Relaxed structures: TaSn2

In TaSn2, one Sn atom in 18 was replaced by Al or Bi. All runs used one cell of 27 atoms, in which the atoms and the lattice relaxed.

TaSn2 (started in P3112), relaxed in r2SCAN+SOC:
{"group": "P6_422", "cell": {"a": 5.368, "c": 7.412}, "sites": [["Sn", "6i", 0.1674, 0.3347, 0], ["Ta", "3c", 0, 0.5, "1/3"]]}

TaSn2 (P3112), relaxed in HSE06:
{"group": "P3_112", "cell": {"a": 5.358, "c": 7.381}, "sites": [["Sn", "3b", 0.1671, 0.3341, "1/6"], ["Sn", "3b", 0.3338, 0.1669, 0.5], ["Ta", "3b", 0.5001, 0.0002, "1/6"]]}

TaSn2 (P3112), relaxed in HISS:
{"group": "P3_112", "cell": {"a": 5.335, "c": 7.345}, "sites": [["Sn", "3a", 0.1667, 0.3334, "2/3"], ["Sn", "3a", 0.3331, 0.1666, 0], ["Ta", "3a", 0.5001, 0.0001, "2/3"]]}

Al substituting for Sn in TaSn2 (P3112), 1 in 18, relaxed in r2SCAN:
27
Lattice="2.6632 -4.6276 7.3863 5.3468 0 -7.3937 2.6632 4.6276 7.3863" pbc="T T T"
Sn 6.687 -0.76 -2.499
Sn 4.008 0.775 -2.467
Ta 6.685 2.296 -2.476
Sn 5.412 -1.589 -0.016
Ta 2.664 -0.002 -0.014
Sn 5.345 1.545 -0.003
Ta 6.693 -2.32 2.443
Sn 3.996 -0.779 2.44
Sn 1.285 0.801 2.378
Sn 6.677 0.765 2.465
Ta 4.004 2.314 2.454
Sn 6.67 3.853 2.46
Ta 3.981 -2.32 4.936
Sn 6.677 -0.779 4.939
Sn 3.996 0.765 4.914
Ta 6.669 2.314 4.925
Sn 4.003 3.853 4.919
Sn 9.388 0.801 5.001
Al 2.663 -3.07 7.386
Sn 5.262 -1.589 7.395
Ta 2.663 -0.003 7.386
Ta 8.009 -0.002 7.393
Sn 5.329 1.545 7.382
Sn 2.663 3.158 7.386
Sn 6.666 0.775 9.846
Sn 3.986 -0.76 9.878
Ta 3.988 2.296 9.855

Al substituting for Sn in TaSn2 (P3112), 1 in 18, relaxed in PBEsol:
27
Lattice="2.6469 -4.6 7.3538 5.3147 0 -7.3613 2.6469 4.6 7.3538" pbc="T T T"
Sn 6.649 -0.756 -2.487
Sn 3.98 0.772 -2.457
Ta 6.644 2.283 -2.465
Sn 5.376 -1.579 -0.015
Ta 2.649 -0.002 -0.015
Sn 5.312 1.539 -0.004
Ta 6.651 -2.307 2.433
Sn 3.968 -0.775 2.43
Sn 1.282 0.796 2.37
Ta 3.978 2.299 2.443
Sn 6.627 3.827 2.45
Sn 6.638 0.762 2.454
Ta 3.957 -2.307 4.913
Sn 6.64 -0.775 4.916
Sn 3.97 0.762 4.892
Ta 6.63 2.299 4.904
Sn 3.982 3.827 4.896
Sn 9.327 0.796 4.976
Sn 5.297 1.539 7.35
Al 2.647 -3.05 7.354
Sn 5.232 -1.579 7.361
Ta 2.647 -0.001 7.354
Ta 7.96 -0.002 7.361
Sn 2.647 3.132 7.354
Sn 3.959 -0.756 9.833
Sn 6.628 0.772 9.803
Ta 3.964 2.283 9.811

Al substituting for Sn in TaSn2 (P3112), 1 in 18, relaxed in r2SCAN+SOC:
27
Lattice="2.662 -4.6263 7.3903 5.3452 0 -7.398 2.662 4.6263 7.3903" pbc="T T T"
Sn 6.685 -0.76 -2.5
Sn 4.006 0.775 -2.469
Ta 6.683 2.295 -2.478
Sn 5.41 -1.59 -0.016
Ta 2.663 -0.002 -0.015
Sn 5.343 1.545 -0.004
Ta 6.691 -2.319 2.445
Sn 3.994 -0.778 2.441
Sn 1.286 0.801 2.379
Sn 6.675 0.765 2.466
Ta 4.003 2.313 2.455
Sn 6.668 3.851 2.462
Ta 3.979 -2.319 4.938
Sn 6.675 -0.778 4.942
Sn 3.994 0.765 4.916
Ta 6.666 2.313 4.928
Sn 4.002 3.851 4.921
Sn 9.384 0.801 5.004
Al 2.662 -3.069 7.39
Sn 5.259 -1.59 7.399
Ta 2.662 -0.004 7.39
Ta 8.006 -0.002 7.398
Sn 5.326 1.545 7.386
Sn 2.662 3.158 7.39
Sn 3.984 -0.76 9.883
Sn 6.664 0.775 9.851
Ta 3.986 2.295 9.861

Al substituting for Sn in TaSn2 (P3112), 1 in 18, relaxed in HSE06:
27
Lattice="2.6581 -4.6182 7.3603 5.3359 0 -7.3674 2.6581 4.6182 7.3603" pbc="T T T"
Sn 6.671 -0.757 -2.49
Sn 4.003 0.771 -2.459
Ta 6.674 2.289 -2.466
Sn 5.397 -1.579 -0.016
Ta 2.662 -0.004 -0.012
Sn 5.333 1.539 -0.003
Ta 6.679 -2.314 2.436
Sn 3.991 -0.776 2.433
Sn 1.281 0.796 2.371
Ta 3.995 2.31 2.448
Sn 6.66 0.762 2.457
Sn 6.659 3.848 2.45
Ta 3.973 -2.314 4.917
Sn 6.661 -0.776 4.92
Sn 3.992 0.762 4.897
Ta 6.657 2.31 4.905
Sn 3.993 3.848 4.903
Sn 9.371 0.796 4.982
Al 2.658 -3.071 7.36
Sn 5.255 -1.579 7.369
Ta 2.658 0.005 7.36
Ta 7.991 -0.004 7.365
Sn 5.319 1.539 7.356
Sn 2.658 3.151 7.36
Sn 3.981 -0.757 9.843
Sn 6.649 0.771 9.812
Ta 3.978 2.289 9.819

Bi substituting for Sn in TaSn2 (P3112), 1 in 18, relaxed in r2SCAN:
27
Lattice="2.7063 -4.6666 7.4242 5.3825 0 -7.4134 2.7063 4.6666 7.4242" pbc="T T T"
Sn 4.038 0.779 -2.465
Ta 6.729 2.352 -2.455
Sn 6.746 -0.791 -2.445
Sn 5.361 -1.546 0.014
Ta 2.71 -0.011 0.014
Sn 5.385 1.562 0.01
Ta 6.722 -2.328 2.501
Sn 4.046 -0.777 2.489
Sn 1.395 0.768 2.53
Sn 6.745 0.789 2.479
Ta 4.04 2.337 2.485
Sn 6.732 3.892 2.479
Ta 4.073 -2.328 4.934
Sn 6.749 -0.777 4.946
Sn 9.4 0.768 4.905
Ta 6.755 2.337 4.949
Sn 4.05 0.789 4.956
Sn 4.063 3.892 4.956
Bi 2.706 -3.123 7.424
Sn 5.434 -1.546 7.421
Ta 2.706 0.022 7.424
Ta 8.086 -0.011 7.421
Sn 5.41 1.562 7.425
Sn 2.706 3.049 7.424
Sn 4.049 -0.791 9.88
Sn 6.757 0.779 9.9
Ta 4.066 2.352 9.89

Bi substituting for Sn in TaSn2 (P3112), 1 in 18, relaxed in PBEsol:
27
Lattice="2.6889 -4.6365 7.3935 5.3456 0 -7.3819 2.6889 4.6365 7.3935" pbc="T T T"
Sn 4.009 0.776 -2.454
Sn 6.703 -0.787 -2.435
Ta 6.685 2.337 -2.445
Sn 5.326 -1.541 0.014
Ta 2.691 -0.011 0.015
Sn 5.349 1.553 0.011
Ta 6.678 -2.312 2.491
Sn 4.017 -0.773 2.479
Sn 1.386 0.765 2.518
Sn 6.703 0.786 2.469
Ta 4.015 2.324 2.476
Sn 6.685 3.866 2.469
Ta 4.045 -2.312 4.914
Sn 6.706 -0.773 4.926
Sn 4.02 0.786 4.936
Sn 9.337 0.765 4.887
Ta 6.708 2.324 4.929
Sn 4.038 3.866 4.936
Bi 2.689 -3.101 7.394
Sn 5.397 -1.541 7.391
Ta 2.689 0.019 7.394
Ta 8.032 -0.011 7.391
Sn 5.374 1.553 7.395
Sn 2.689 3.028 7.394
Sn 4.02 -0.787 9.84
Sn 6.715 0.776 9.859
Ta 4.039 2.337 9.85

Bi substituting for Sn in TaSn2 (P3112), 1 in 18, relaxed in r2SCAN+SOC:
27
Lattice="2.7059 -4.6657 7.4275 5.3809 0 -7.4164 2.7059 4.6657 7.4275" pbc="T T T"
Sn 4.037 0.779 -2.467
Ta 6.728 2.351 -2.456
Sn 6.744 -0.791 -2.446
Sn 5.359 -1.545 0.014
Ta 2.711 -0.011 0.014
Sn 5.383 1.562 0.01
Ta 6.72 -2.328 2.502
Sn 4.045 -0.778 2.492
Sn 1.395 0.767 2.532
Sn 6.743 0.789 2.48
Ta 4.04 2.338 2.488
Sn 6.73 3.892 2.479
Ta 4.072 -2.328 4.936
Sn 6.748 -0.778 4.947
Sn 9.397 0.767 4.907
Sn 4.049 0.789 4.959
Ta 6.753 2.338 4.951
Sn 4.062 3.892 4.959
Bi 2.706 -3.12 7.427
Sn 5.434 -1.545 7.424
Ta 2.706 0.023 7.427
Ta 8.082 -0.011 7.425
Sn 5.41 1.562 7.428
Sn 2.706 3.046 7.427
Sn 4.049 -0.791 9.885
Sn 6.755 0.779 9.905
Ta 4.065 2.351 9.894

Bi substituting for Sn in TaSn2 (P3112), 1 in 18, relaxed in HSE06:
27
Lattice="2.6992 -4.6557 7.3951 5.3698 0 -7.3848 2.6992 4.6557 7.3951" pbc="T T T"
Sn 4.03 0.777 -2.456
Sn 6.727 -0.788 -2.436
Ta 6.712 2.347 -2.445
Sn 5.349 -1.539 0.013
Ta 2.7 -0.009 0.013
Sn 5.371 1.556 0.01
Ta 6.708 -2.324 2.487
Sn 4.038 -0.775 2.479
Sn 1.387 0.765 2.52
Sn 6.726 0.785 2.468
Ta 4.029 2.331 2.475
Sn 6.718 3.884 2.469
Ta 4.061 -2.324 4.918
Sn 6.73 -0.775 4.926
Sn 4.043 0.785 4.937
Sn 9.381 0.765 4.886
Ta 6.74 2.331 4.93
Sn 4.051 3.884 4.936
Bi 2.699 -3.119 7.395
Sn 5.419 -1.539 7.392
Ta 2.699 0.02 7.395
Ta 8.069 -0.009 7.393
Sn 5.397 1.556 7.396
Sn 2.699 3.046 7.395
Sn 4.041 -0.788 9.842
Sn 6.738 0.777 9.861
Ta 4.056 2.347 9.851

Bi substituting for Sn in TaSn2 (P3112), 1 in 18, relaxed in HISS:
27
Lattice="2.687 -4.6349 7.3596 5.3469 0 -7.3499 2.687 4.6349 7.3596" pbc="T T T"
Sn 6.695 -0.783 -2.425
Sn 4.014 0.773 -2.445
Ta 6.684 2.335 -2.434
Sn 5.325 -1.529 0.013
Ta 2.687 -0.008 0.012
Sn 5.348 1.546 0.009
Ta 6.679 -2.314 2.473
Sn 4.022 -0.77 2.467
Sn 1.379 0.76 2.508
Sn 6.694 0.78 2.456
Ta 4.011 2.32 2.464
Sn 6.69 3.867 2.458
Ta 4.042 -2.314 4.897
Sn 6.699 -0.77 4.902
Sn 4.027 0.78 4.913
Sn 9.342 0.76 4.861
Ta 6.71 2.32 4.906
Sn 4.031 3.867 4.912
Bi 2.687 -3.106 7.36
Sn 5.396 -1.529 7.357
Ta 2.687 0.019 7.36
Ta 8.034 -0.008 7.358
Sn 5.373 1.546 7.36
Sn 2.687 3.036 7.36
Sn 4.026 -0.783 9.795
Sn 6.706 0.773 9.814
Ta 4.037 2.335 9.803
